Relaxed point defects in BiNbKRbO6 (Pc)

Each is one defect in a periodic cell, named by the atoms that it adds and removes. Nearby atoms may have rearranged, and its site needn't be the most stable one. Unless it was free, the lattice is the bulk crystal's, which may come from another functional.

Rb in place of one O atom (Bi8K8Nb8O47Rb9, charge +3), loosely relaxed in r2SCAN:
80
Lattice="-8.1661 -5.8633 5.8788 8.1661 -5.8633 -5.8788 8.1773 -5.8633 5.9085" pbc="T T T"
O 6.055 -7.276 -3.007
Bi 8.195 -7.338 -2.937
Nb 4.058 -7.078 -2.91
O 4.131 -8.601 -1.58
O 4.062 -5.793 -1.559
O 12.287 -8.922 -1.257
O 8.203 -8.662 -1.301
Nb 4.083 -9.759 -0.205
K 1.659 -1.725 -0.249
O 2.094 -4.355 -0.134
O 5.942 -10.404 0.012
Bi 0.018 -10.279 0.011
Bi 8.162 -10.276 0.02
O 2.203 -10.229 -0.02
K 2.042 -7.218 0.001
Rb 6.154 -7.211 0.017
O 6.06 -4.374 0.021
O 14.224 -10.356 0.079
O 10.289 -10.243 0.056
K 10.23 -7.352 0.152
Nb 4.054 -4.37 0.23
Nb 12.229 -10.254 0.284
Rb 3.832 -12.263 0.947
O 0.286 -11.86 1.345
O 8.302 -11.846 1.377
O 4.091 -8.763 1.36
O 0.137 -5.964 1.369
O 4.022 -5.811 1.414
O 12.203 -11.77 1.464
O 0.064 -8.95 1.612
O 8.111 -8.94 1.599
O 12.244 -8.881 1.557
O 0.134 -3.041 1.569
O 4.034 -3.032 1.588
O 5.959 -13.209 2.838
O 2.125 -7.363 2.862
Bi 0.03 -7.335 2.93
Bi 8.135 -7.337 2.927
O 6.037 -7.249 2.881
Rb -2.016 -4.371 2.935
O 2.2 -13.239 2.973
Bi 8.165 -13.209 2.963
O 10.299 -13.193 2.982
Rb 6.03 -10.285 2.981
Rb -2.034 -10.2 3.019
K 2.079 -10.208 3.038
K 10.169 -10.229 3.006
O 10.257 -7.448 2.966
O -2.111 -7.282 2.951
K 2.064 -4.453 3.009
Rb 6.152 -4.437 3.016
Nb -4.113 -7.262 3.147
Nb 4.056 -7.314 3.178
Nb 4.086 -13.426 3.439
O 0.069 -11.622 4.274
O 8.173 -11.65 4.304
O -4.15 -5.753 4.295
O 0.119 -5.768 4.314
O 4.082 -11.855 4.433
O 4.077 -8.772 4.378
O 7.95 -8.804 4.431
O 4.035 -5.911 4.418
O 0.207 -8.737 4.485
O -4.099 -8.588 4.522
O 8.207 -14.537 4.589
O 2.128 -10.292 5.815
Rb -1.773 -7.431 5.814
Bi 0.032 -10.281 5.883
O 6.046 -10.328 5.941
Bi 8.144 -10.298 5.897
K 2.097 -7.356 5.937
Rb 6.108 -7.346 5.939
Rb 6.145 -13.209 6.038
Nb 4.058 -10.257 6.128
O 0.176 -11.808 7.275
O 4.048 -8.836 7.339
O 4.029 -11.714 7.359
O 0.11 -8.906 7.477
K 2.054 -10.234 8.834
O 0.168 -11.66 10.226

K in place of one O atom (Bi8K9Nb8O47Rb8, charge +1), loosely relaxed in r2SCAN:
80
Lattice="-8.1661 -5.8633 5.8788 8.1661 -5.8633 -5.8788 8.1773 -5.8633 5.9085" pbc="T T T"
O 6.034 -7.301 -2.916
Bi 8.199 -7.341 -2.939
Nb 4.065 -7.101 -2.91
O 4.059 -5.792 -1.561
O 8.296 -8.814 -1.467
O 4.021 -8.629 -1.533
O 12.187 -8.875 -1.281
Nb 4.055 -9.812 -0.151
K 1.618 -1.641 -0.157
Bi 0.021 -10.283 0.005
Bi 8.176 -10.282 0.018
K 2.018 -7.201 0.028
Rb 6.161 -7.243 0.021
O 2.116 -4.368 -0.048
O 6.052 -4.391 -0.002
O 2.257 -10.476 0.095
O 5.89 -10.429 0.063
O 10.309 -10.296 0.1
O 14.205 -10.259 0.063
K 10.207 -7.33 0.172
Nb 4.063 -4.385 0.217
Nb 12.239 -10.249 0.263
O 0.16 -8.795 1.431
O 4.045 -8.756 1.383
O 8.153 -8.785 1.434
O 4.05 -5.844 1.408
O 12.261 -11.767 1.466
O 0.044 -11.732 1.484
O 8.217 -11.701 1.533
O 0.075 -5.841 1.492
O 0.019 -2.947 1.468
O 12.238 -8.878 1.559
O 4.066 -3.06 1.587
O 2.252 -13.129 2.734
O 5.908 -13.164 2.811
O 10.316 -13.137 2.942
Bi 0.036 -7.34 2.921
O 2.139 -7.304 2.915
O 6.019 -7.31 2.927
Bi 8.14 -7.34 2.934
Rb -2.018 -4.379 2.948
Bi 8.176 -13.208 2.958
Rb 6.051 -10.261 2.984
Rb -2.001 -10.216 3.003
K 2.089 -10.232 3.008
K 10.18 -10.217 3.026
O -2.115 -7.327 2.953
K 2.043 -4.452 2.987
Rb 6.144 -4.426 3.006
Nb -4.109 -7.272 3.133
Nb 4.062 -7.299 3.165
Nb 4.06 -13.379 3.394
O 8.115 -8.877 4.35
O -4.117 -5.749 4.258
O 8.297 -14.691 4.424
O 0.175 -11.788 4.439
O 4.043 -11.823 4.427
O 0.167 -8.844 4.367
O 4.054 -8.764 4.382
O 0.125 -5.881 4.429
O 4.057 -5.882 4.416
O 8.202 -5.883 4.437
O 8.168 -11.803 4.469
O -4.099 -8.571 4.553
Rb -1.685 -7.458 5.786
Bi 0.039 -10.286 5.879
O 2.146 -10.27 5.895
O 6.027 -10.288 5.908
Bi 8.149 -10.289 5.894
K 2.085 -7.342 5.933
Rb 6.11 -7.345 5.929
Rb 6.15 -13.203 6.012
Nb 4.068 -10.246 6.12
K -4.208 -6.6 6.607
O 4.059 -11.722 7.335
O 0.089 -11.702 7.389
O 0.125 -8.804 7.362
O 4.068 -8.826 7.362
K 2.041 -10.257 8.826
O 2.12 -13.231 8.855

K in place of one O atom (Bi8K9Nb8O47Rb8, charge +3), loosely relaxed in r2SCAN:
80
Lattice="-8.1661 -5.8633 5.8788 8.1661 -5.8633 -5.8788 8.1773 -5.8633 5.9085" pbc="T T T"
O 8.194 -6.013 -4.549
O 6.045 -7.337 -2.946
Bi 8.198 -7.336 -2.935
Nb 4.058 -7.094 -2.9
O 4.064 -5.804 -1.553
O 4.033 -8.632 -1.546
O 12.198 -8.889 -1.291
O 8.293 -8.656 -1.295
Nb 4.058 -9.796 -0.163
K 1.645 -1.65 -0.174
O 2.092 -4.343 -0.126
Bi 0.019 -10.278 0.014
Bi 8.165 -10.276 0.027
O 14.217 -10.279 0.039
K 2.05 -7.198 0.017
Rb 6.15 -7.234 0.014
O 6.069 -4.374 -0.011
O 2.233 -10.438 0.078
O 5.919 -10.414 0.053
O 10.288 -10.296 0.056
Nb 4.058 -4.368 0.223
Nb 12.231 -10.246 0.272
K 3.944 -12.423 0.781
O 8.287 -11.848 1.375
O 4.049 -8.755 1.372
O 0.094 -5.973 1.355
O 8.307 -5.962 1.385
O 4.036 -5.807 1.408
O 12.242 -11.753 1.482
O 12.231 -8.874 1.544
O 0.157 -8.945 1.603
O 8.157 -8.945 1.614
O 0.134 -3.054 1.595
O 4.048 -3.034 1.576
O 5.939 -13.186 2.812
O 2.225 -13.124 2.786
O -2.102 -7.329 2.935
Bi 0.034 -7.334 2.927
O 2.123 -7.29 2.873
O 6.036 -7.275 2.872
Bi 8.138 -7.335 2.938
Rb -2.028 -4.377 2.946
Bi 8.165 -13.204 2.963
O 10.294 -13.165 2.953
Rb 6.03 -10.273 2.987
Rb -2.019 -10.216 2.997
K 2.112 -10.227 3.031
K 10.187 -10.223 3.019
O 10.257 -7.417 2.99
K 2.067 -4.45 3.016
Rb 6.136 -4.428 3.01
Nb -4.111 -7.269 3.146
Nb 4.056 -7.31 3.181
Nb 4.064 -13.386 3.398
O 0.105 -11.626 4.275
O 8.165 -11.64 4.301
O -4.119 -5.766 4.289
O 0.071 -5.754 4.308
O 4.062 -11.845 4.438
O 4.057 -8.765 4.381
O 4.056 -5.904 4.419
O 7.964 -8.776 4.459
O 0.262 -8.743 4.479
O -4.097 -8.588 4.529
O 8.291 -14.531 4.599
Rb -1.732 -7.442 5.798
Bi 0.035 -10.284 5.885
O 2.127 -10.31 5.852
O 6.045 -10.31 5.931
Bi 8.148 -10.287 5.901
K 2.109 -7.343 5.947
Rb 6.078 -7.344 5.941
Rb 6.14 -13.208 6.013
K 2.076 -13.206 6.057
Nb 4.061 -10.258 6.135
O 4.047 -8.836 7.348
O 4.046 -11.716 7.362
O 0.102 -8.915 7.492
K 2.058 -10.245 8.842
O 0.126 -11.634 10.211

K in place of one Bi atom (Bi7K9Nb8O48Rb8, charge -2, atomic moments summing to 1.6 μB), loosely relaxed in r2SCAN:
80
Lattice="-8.1661 -5.8633 5.8788 8.1661 -5.8633 -5.8788 8.1773 -5.8633 5.9085" pbc="T T T"
O 8.289 -6.106 -4.324
O 6.032 -7.35 -2.955
Bi 8.166 -7.399 -2.867
Nb 4.056 -7.303 -2.753
O 4.09 -8.736 -1.502
O 12.165 -8.742 -1.492
O 4.055 -5.89 -1.498
O 8.225 -8.557 -1.188
O 2.32 -10.263 -0.204
O 13.92 -10.264 -0.17
O 10.188 -10.26 -0.097
O 6.107 -10.258 -0.032
Bi 8.156 -10.257 0.008
Rb 6.051 -7.294 0.049
Bi 0.006 -4.399 0
O 2.123 -4.398 -0.041
O 6.038 -4.392 -0.045
K 2.026 -7.404 0.066
Nb 4.074 -10.259 0.208
Nb 12.152 -10.259 0.234
Nb 4.061 -4.394 0.204
O 8.242 -11.927 1.234
O 8.239 -6.051 1.274
O 0.057 -5.987 1.295
O 4.062 -2.964 1.444
O 4.046 -11.7 1.477
O 12.192 -11.694 1.496
O 4.048 -8.814 1.471
O 12.191 -8.813 1.484
O 4.065 -5.817 1.454
O 8.253 -9.045 1.704
O 0.065 -3.173 1.698
O 0.132 -8.743 1.755
O 10.316 -13.142 2.849
O 2.133 -13.254 2.945
O 6.036 -13.164 2.887
Bi 8.185 -13.127 2.896
Rb -1.998 -10.257 2.903
O 6.036 -7.359 2.892
Bi 8.183 -7.388 2.899
O -2.135 -7.302 2.917
O 2.134 -7.253 2.936
K 2.026 -10.266 2.959
Rb 6.062 -10.255 3.024
Bi -0.001 -7.258 3.011
Rb -2.128 -4.395 2.955
K 2.139 -4.395 2.965
Nb 4.075 -13.167 3.133
K 10.301 -10.239 3.082
Nb 4.072 -7.351 3.136
Nb -4.108 -7.347 3.124
O 8.237 -11.499 4.217
O 8.275 -5.943 4.201
O 0.054 -5.614 4.196
O 0.062 -11.569 4.298
O 8.288 -14.394 4.373
O 4.066 -11.763 4.396
O -4.106 -8.767 4.372
O 4.063 -8.763 4.389
O -4.074 -5.921 4.381
O 3.997 -5.922 4.397
O 8.237 -8.67 4.61
O 0.073 -8.564 4.658
O 2.137 -10.259 5.824
K 8.12 -16.115 5.924
Rb 6.168 -13.273 5.934
K 2.13 -13.144 5.938
Bi 0.013 -10.256 5.888
O 6.05 -10.262 5.872
Rb -2.113 -7.354 5.927
K -6.144 -7.267 5.918
Rb 6.171 -7.253 5.944
K 2.137 -7.381 5.954
Nb 4.068 -10.26 6.098
O 4.063 -11.688 7.339
O 4.069 -8.826 7.332
O 0.077 -8.964 7.492
O 2.147 -13.242 8.74
Rb -1.996 -10.265 8.902
K 2.032 -10.248 8.934

K in place of one Bi atom (Bi7K9Nb8O48Rb8, charge -1, atomic moments summing to 2.5 μB), loosely relaxed in r2SCAN:
80
Lattice="-8.1661 -5.8633 5.8788 8.1661 -5.8633 -5.8788 8.1773 -5.8633 5.9085" pbc="T T T"
O 8.418 -6.113 -4.311
O 6.036 -7.338 -2.952
Bi 8.179 -7.395 -2.865
O 10.358 -7.515 -2.773
Nb 4.068 -7.311 -2.739
O 4.06 -8.761 -1.477
O 12.118 -8.761 -1.51
O 4.066 -5.887 -1.498
O 8.191 -8.558 -1.202
O 13.759 -10.239 -0.423
O 2.213 -10.264 -0.09
O 10.154 -10.279 -0.149
O 6.053 -4.376 -0.053
O 6.084 -10.237 0.038
Bi 8.122 -10.249 0.004
K 2.014 -7.374 0.048
Rb 6.076 -7.287 0.043
Bi 0.005 -4.402 0.027
O 2.118 -4.391 -0.046
Nb 3.979 -10.265 0.102
Nb 4.069 -4.393 0.188
Nb 12.068 -10.253 0.292
O 8.252 -11.888 1.281
O 0.067 -5.963 1.343
O 8.243 -5.97 1.343
O 4.068 -5.838 1.408
O 4.065 -2.941 1.409
O 4.019 -11.71 1.48
O 12.212 -11.689 1.512
O 4.007 -8.801 1.473
O 12.188 -8.809 1.505
O 0.063 -3.115 1.635
O 8.309 -8.989 1.662
O 0.275 -8.705 1.752
O 6.055 -13.212 2.9
Bi 8.213 -13.153 2.876
O 10.324 -13.137 2.873
Rb -1.983 -10.242 2.917
Bi 8.213 -7.364 2.893
O -2.126 -7.318 2.917
O 6.05 -7.341 2.907
K 2.127 -4.407 2.926
Rb 6.156 -4.422 2.906
Nb 4.096 -13.046 3.006
K 2.017 -10.272 2.965
Rb 6.138 -10.27 2.994
Nb 4.097 -7.493 3.009
Bi 0.017 -7.259 3.026
Rb -2.12 -4.378 2.954
K 10.28 -10.259 3.108
Nb -4.096 -7.333 3.134
O 2.197 -7.123 3.119
O -0.018 -5.617 4.208
O 0.064 -11.576 4.311
O 4.097 -8.804 4.349
O 8.268 -5.97 4.288
O 8.29 -14.447 4.375
O 4.108 -11.742 4.354
O 8.232 -11.65 4.352
O -4.105 -8.761 4.37
O -4.087 -5.886 4.407
O 3.958 -5.918 4.369
O 8.233 -8.742 4.523
O 0.083 -8.563 4.672
O 2.154 -10.268 5.813
Rb 6.151 -13.268 5.927
K 2.127 -13.129 5.936
O 6.066 -10.255 5.865
Bi 0.024 -10.248 5.876
K -6.143 -7.313 5.909
Rb -2.093 -7.334 5.909
Rb 6.162 -7.252 5.938
K 7.92 -16.114 6.004
K 2.158 -7.384 5.952
Nb 4.081 -10.259 6.101
O 4.078 -11.688 7.339
O 4.073 -8.824 7.332
O 0.131 -8.966 7.501
O 2.161 -13.206 8.761
K 2.047 -10.275 8.952

Nb in place of one O atom (Bi8K8Nb9O47Rb8, charge +3), loosely relaxed in r2SCAN:
80
Lattice="-8.1661 -5.8633 5.8788 8.1661 -5.8633 -5.8788 8.1773 -5.8633 5.9085" pbc="T T T"
O 8.317 -6.078 -4.402
O 6.1 -7.395 -3.067
Bi 8.183 -7.433 -2.867
Nb 4.135 -7.33 -2.911
O 4.236 -5.823 -1.742
O 4.084 -8.722 -1.554
O 12.187 -8.79 -1.474
O 8.21 -8.661 -1.219
K 2.607 -6.828 -0.42
O 14.029 -10.443 -0.198
O 6.061 -10.339 -0.098
O 2.139 -4.309 -0.076
O 10.203 -10.26 -0.03
Rb 6.116 -7.25 -0.009
Bi 8.147 -10.264 0.078
K 10.234 -7.351 0.098
K 2.081 -1.492 0.133
Nb 12.105 -10.289 0.206
Nb 4.154 -10.172 0.174
Nb 4.108 -4.239 0.203
O 2.099 -9.612 0.297
Nb 0.917 -8.226 0.87
O 0.26 -6.337 0.965
O 8.224 -11.949 1.258
O 12.191 -11.775 1.379
O 3.965 -11.573 1.407
O 4.317 -8.755 1.387
O 8.238 -6.036 1.415
O 4.07 -5.732 1.379
O 12.201 -8.909 1.461
O 8.152 -9.019 1.727
O 0.088 -3.247 1.674
O 2.144 -7.715 2.25
O 10.312 -13.183 2.918
O 10.217 -7.402 2.903
O 2.117 -13.242 2.954
O 6.07 -13.191 3.027
Bi 8.206 -13.135 2.987
Rb 6.038 -10.299 3.036
Rb -2.069 -10.236 2.974
K 10.34 -10.216 2.99
Bi 8.144 -7.378 2.98
O 6.043 -7.262 2.995
O -2.287 -7.229 2.956
Rb -2.122 -4.387 2.967
K 2.12 -4.403 2.969
Rb 6.05 -4.406 2.96
K 2.125 -10.432 3.138
Nb 4.11 -7.386 3.058
Nb 4.054 -13.236 3.192
Bi -0.252 -7.336 3.227
Nb -4.246 -7.25 3.204
O 8.328 -11.401 4.123
O 0.013 -11.645 4.334
O 3.974 -8.783 4.3
O 3.805 -5.993 4.26
O 0.148 -5.679 4.263
O 4.038 -11.791 4.442
O -4.132 -8.694 4.432
O -4.326 -5.824 4.438
O 0.15 -8.787 4.628
O 8.191 -8.562 4.664
O 8.381 -14.176 4.907
Bi 7.884 -16.409 5.939
O 6.079 -10.37 5.915
O 2.113 -10.301 5.904
Bi 8.199 -10.275 5.862
O -2.102 -10.175 5.872
Rb 6.003 -7.458 5.917
Rb 5.91 -13.223 5.977
Bi 0.007 -10.313 5.989
K 2.113 -7.405 5.975
Rb -2.135 -7.306 6.03
Nb 4.038 -10.34 6.103
O 4.07 -8.857 7.289
O 3.999 -11.707 7.396
O -4.093 -8.738 7.368
O 0.06 -8.968 7.654
K 2.105 -10.165 8.917
O 0.221 -11.591 10.174

Nb in place of one O atom (Bi8K8Nb9O47Rb8, charge +5), loosely relaxed in r2SCAN:
80
Lattice="-8.1661 -5.8633 5.8788 8.1661 -5.8633 -5.8788 8.1773 -5.8633 5.9085" pbc="T T T"
O 6.109 -7.387 -3.088
Bi 8.185 -7.379 -2.879
Nb 4.139 -7.345 -2.925
Rb 6.074 -4.386 -2.926
O 4.208 -5.856 -1.735
O 4.054 -8.751 -1.588
O 12.202 -8.787 -1.472
O 8.228 -8.673 -1.244
K 2.583 -6.936 -0.457
O 6.031 -10.355 -0.098
O 2.109 -4.379 -0.085
Bi 8.166 -10.283 0.048
O 10.256 -10.294 -0.024
O 14.233 -10.266 -0.045
Rb 6.074 -7.3 -0.05
Nb 12.151 -10.258 0.203
Nb 4.146 -10.226 0.161
Nb 4.089 -4.293 0.201
K 2.085 -1.516 0.184
O 1.842 -9.719 0.484
O 0.239 -6.292 0.991
Nb 0.883 -8.055 1.088
O 8.198 -12.001 1.197
O 4.186 -8.776 1.343
O 8.203 -6.155 1.289
O 12.25 -11.747 1.371
O 3.97 -11.605 1.418
O 4.057 -5.782 1.371
O 0.148 -11.645 1.536
O 12.207 -8.894 1.461
O 4.036 -2.93 1.491
O 0.161 -3.112 1.599
O 8.157 -9.127 1.739
O 2.149 -7.612 2.343
O 10.22 -7.435 2.794
O 2.104 -13.194 2.95
Bi 8.186 -13.157 2.944
O 10.283 -13.199 2.9
Bi 8.164 -7.438 2.893
O 6.077 -7.309 2.936
Rb -2.089 -4.367 2.94
O 6.062 -13.211 3.016
Rb 6.023 -10.319 3.023
K 10.346 -10.271 2.981
O -2.321 -7.195 3.011
K 2.125 -4.399 2.97
Rb 6.005 -4.423 2.987
Nb 4.167 -7.364 3.066
Nb 4.053 -13.229 3.189
K 2.15 -10.404 3.166
Nb -4.289 -7.265 3.219
Bi -0.355 -7.386 3.389
O 8.32 -11.501 4.175
O 0.159 -5.653 4.216
O 0.002 -11.601 4.314
O 3.995 -8.76 4.294
O 3.936 -5.96 4.272
O 4.047 -11.789 4.438
O -4.182 -8.699 4.437
O -4.412 -5.833 4.457
O 8.237 -8.51 4.638
O 0.206 -8.708 4.796
O 8.269 -14.331 5.09
Bi 8.07 -16.429 5.726
Bi 8.19 -10.213 5.823
K 2.101 -13.223 5.93
O 2.103 -10.296 5.926
O 6.101 -10.323 5.904
O -2.111 -10.182 5.867
Rb 6.043 -7.393 5.912
Rb 5.896 -13.178 5.992
Bi -0.009 -10.329 6.021
K 2.18 -7.356 5.965
Nb 4.035 -10.325 6.093
Rb -2.207 -7.33 6.068
O 4.091 -8.825 7.264
O 4.018 -11.671 7.395
O 0.032 -9.074 7.752
K 2.19 -10.155 8.821
O 0.296 -11.561 9.939

Nb in place of one O atom (Bi8K8Nb9O47Rb8, charge +7, atomic moments summing to 1.7 μB), loosely relaxed in r2SCAN:
80
Lattice="-8.1661 -5.8633 5.8788 8.1661 -5.8633 -5.8788 8.1773 -5.8633 5.9085" pbc="T T T"
O 8.114 -5.893 -4.431
Bi 8.118 -7.353 -2.967
O 6.046 -7.362 -2.829
Nb 4.059 -7.389 -2.739
O 4.045 -8.81 -1.485
O 4.099 -5.927 -1.399
O 8.549 -8.571 -1.292
O 4.131 -3.056 -1.323
O 6.045 -10.257 -0.111
O 2.149 -10.323 -0.02
Bi 8.168 -10.255 0.023
Bi -0.008 -10.233 0.016
O 14.158 -10.203 0.001
O 2.168 -4.482 0.04
O 6.072 -4.468 0.035
Bi 0.032 -4.439 0.047
K 2 -1.449 0.024
O 10.336 -10.297 0.113
Nb 4.081 -10.11 0.095
K 2.011 -7.351 0.075
Rb 6.2 -7.378 0.101
Nb 4.067 -4.635 0.064
Nb 12.257 -10.402 0.328
K 10.096 -7.853 0.819
O 4.187 -11.825 1.234
O 8.203 -11.818 1.419
O 4.078 -8.839 1.417
O -0.036 -5.998 1.357
O -0.032 -8.813 1.542
O 8.295 -6.009 1.451
O 4.108 -5.883 1.522
O 4.073 -3.026 1.48
O 12.295 -11.743 1.571
O 12.261 -8.862 1.624
O 0.13 -3.085 1.633
O 8.148 -8.975 1.747
Nb 4.265 -13.226 2.487
O 2.132 -12.835 2.73
K 2.014 -9.957 2.688
O 6.072 -13.247 2.932
O 2.138 -7.238 2.899
Rb -2.055 -4.432 2.934
Bi 8.241 -13.179 2.992
O 10.352 -13.128 3.027
Rb -1.92 -10.325 3.037
Rb 6.129 -10.227 2.95
O -2.164 -7.314 3.001
Bi 0.023 -7.312 2.979
K 2.095 -4.331 3.045
K 10.181 -10.353 3.089
O 5.984 -7.321 3.062
Bi 8.108 -7.338 3.092
Nb 4.053 -7.085 3.1
Nb -4.056 -7.7 3.212
O 3.954 -11.33 3.973
O -4.086 -5.901 4.192
O 8.164 -11.591 4.326
O 0.11 -5.76 4.343
O 4.045 -5.763 4.442
O 3.645 -13.92 4.511
O 0.568 -11.719 4.458
O 0.282 -8.813 4.515
O 3.91 -8.63 4.482
O 8.237 -14.52 4.569
Nb 2.572 -12.34 4.591
O 8.199 -8.689 4.676
Rb -1.879 -7.368 5.825
Rb 6.053 -13.187 5.903
O 5.94 -10.342 5.949
Nb 4.15 -9.839 5.873
Bi -0.028 -10.278 5.991
Rb 6.165 -7.269 5.977
K 2.015 -7.215 5.964
O 2.648 -11.098 6.197
O 4.009 -8.758 7.386
O 0.281 -8.888 7.496
K 2.09 -10.305 8.908
Rb -1.999 -10.23 8.897
O 2.218 -13.194 9.081
O 0.076 -11.603 10.251

Nb in place of one Rb atom (Bi8K8Nb9O48Rb7, charge +4), loosely relaxed in r2SCAN:
80
Lattice="-8.1661 -5.8633 5.8788 8.1661 -5.8633 -5.8788 8.1773 -5.8633 5.9085" pbc="T T T"
O 8.3 -5.995 -4.548
O 6.044 -7.372 -3.137
Bi 8.148 -7.339 -2.905
Rb 6.054 -4.435 -2.871
Nb 4.105 -7.587 -2.849
O 4.088 -9.02 -1.71
O 4.002 -2.928 -1.453
O 7.9 -8.539 -1.188
O 4.554 -6.421 -1.074
O 6.09 -10.5 -0.066
Nb 4.115 -10.419 -0.022
Bi 0.006 -10.256 0.019
Bi 8.169 -10.243 0.015
O 2.159 -10.131 0.009
O 10.282 -10.093 -0.042
K 2.065 -7.351 0.016
K 10.163 -7.347 0.042
O 2.166 -4.567 -0.042
O 5.962 -4.569 0.048
Bi -0.009 -4.41 0.019
O 14.19 -10.261 0.063
Nb 3.988 -4.052 0.063
Nb 12.219 -10.239 0.293
Nb 5.487 -6.797 0.578
O 4.604 -8.466 0.847
O 7.572 -6.272 1.103
O 0.062 -6.018 1.34
O 8.356 -11.845 1.386
O 4.024 -11.568 1.469
O 12.165 -11.616 1.532
O 4.202 -5.824 1.549
O 0.235 -3.079 1.62
O -0.013 -8.955 1.671
O 8.22 -9.021 1.722
O 2.182 -7.412 2.781
O 5.938 -7.329 2.782
O 6.029 -13.129 2.908
Bi 8.138 -7.371 2.949
Rb -1.948 -4.448 2.948
O 2.098 -13.186 3.034
Bi 8.18 -13.184 2.975
K 2.057 -10.27 2.957
K 10.216 -10.278 3.019
Rb 6.051 -10.241 2.961
O -2.16 -7.324 3.016
Bi 0.008 -7.34 2.966
K 2.153 -4.366 2.999
O 10.35 -13.142 3.089
Nb 4.049 -13.131 3.195
Nb 3.986 -7.284 3.346
O 0.045 -11.532 4.217
O 8.164 -11.564 4.296
O 0.293 -5.777 4.312
O 4.074 -14.547 4.412
O -4.156 -5.933 4.432
O 4.046 -11.682 4.473
O 4.001 -8.789 4.468
O 3.987 -5.881 4.529
O 8.205 -14.516 4.592
O 0.12 -8.67 4.591
O 8.27 -8.634 4.628
Rb 6.124 -13.196 5.946
Bi -0.023 -10.306 5.885
O 6.01 -10.226 5.937
Rb -2.001 -7.366 5.94
Rb 6.133 -7.31 5.925
K -6.132 -7.246 5.909
O 2.075 -10.428 6.035
Nb 4.059 -10.304 6.04
K 2.056 -7.363 6.043
O 4.018 -8.809 7.328
O -4.175 -8.705 7.322
O 4.054 -14.612 7.432
O 4.103 -11.71 7.422
O 0.066 -9.006 7.533
O 2.082 -13.096 8.729
Nb 4.063 -13.119 8.833
K 2.048 -10.264 8.903
Rb -2.108 -10.157 8.962
O 0.021 -11.582 10.098

Nb in place of one K atom (Bi8K7Nb9O48Rb8, charge +4), loosely relaxed in r2SCAN:
80
Lattice="-8.1661 -5.8633 5.8788 8.1661 -5.8633 -5.8788 8.1773 -5.8633 5.9085" pbc="T T T"
O 8.134 -5.989 -4.53
O 5.983 -7.309 -2.855
Bi 8.16 -7.31 -2.923
Rb 6.095 -4.407 -2.873
Nb 3.999 -7.543 -2.834
O 4.01 -9.013 -1.741
O 4.047 -2.921 -1.452
O 8.324 -8.662 -1.331
O 3.618 -6.398 -1.091
O 2.054 -10.506 -0.124
Nb 3.989 -10.382 -0.027
O 6 -10.152 -0.017
Bi 8.159 -10.244 0.026
Rb 6.119 -7.327 0.032
O 2.179 -4.619 -0.006
O 5.984 -4.456 0.006
O 10.287 -10.234 0.065
Nb 4.112 -4.03 0.057
Nb 12.223 -10.224 0.316
Nb 2.623 -6.777 0.574
O 3.529 -8.461 0.806
O 0.574 -6.236 1.112
O 8.179 -11.855 1.331
O 8.253 -5.997 1.361
O 4.057 -11.521 1.461
O 12.243 -11.611 1.561
O 3.901 -5.806 1.554
O 0.177 -3.121 1.616
O 0.082 -9.022 1.706
O 8.271 -8.921 1.669
O 2.209 -7.362 2.717
O 10.272 -13.202 2.765
O 2.116 -13.087 2.892
O -2.088 -7.285 2.899
O 5.967 -7.35 2.883
O 6.038 -13.166 2.983
Bi 8.171 -13.185 2.98
K 2.103 -10.253 2.975
K 10.258 -10.264 3.019
Rb 6.082 -10.236 2.96
Bi 0.032 -7.373 2.95
Bi 8.171 -7.322 2.978
Rb -1.985 -4.398 2.967
Rb 6.013 -4.356 2.996
K 2.138 -4.256 3.1
Nb 4.058 -13.115 3.205
Nb 4.115 -7.261 3.355
O 8.236 -11.515 4.221
O 0.195 -5.729 4.216
O 0.097 -11.572 4.305
O 4.028 -14.529 4.422
O -4.066 -5.915 4.412
O 4.063 -11.674 4.467
O 4.048 -8.773 4.456
O 4.036 -5.871 4.542
O 0.119 -8.619 4.629
O 8.271 -8.631 4.61
O 8.469 -14.432 4.661
Bi 8.162 -16.102 5.907
O 6.03 -16.027 5.887
Rb 6.172 -13.184 5.934
Bi 0.012 -10.259 5.914
Bi 8.197 -10.273 5.884
O 2.146 -10.246 5.947
K -6.146 -7.298 5.946
Rb -2.034 -7.251 5.912
K 2.064 -13.185 5.95
Nb 4.058 -10.263 6.046
O 6.085 -10.317 5.97
K 2.054 -7.294 5.987
Rb 6.124 -7.331 6.012
O 4.09 -8.801 7.314
O -4.132 -8.687 7.314
O 4.062 -14.603 7.427
O 4.066 -11.702 7.414
O -0.042 -8.961 7.546
Nb 4.064 -13.079 8.841
O 2.147 -13.147 8.902
K 1.971 -10.296 8.853
O -0.129 -11.588 10.161
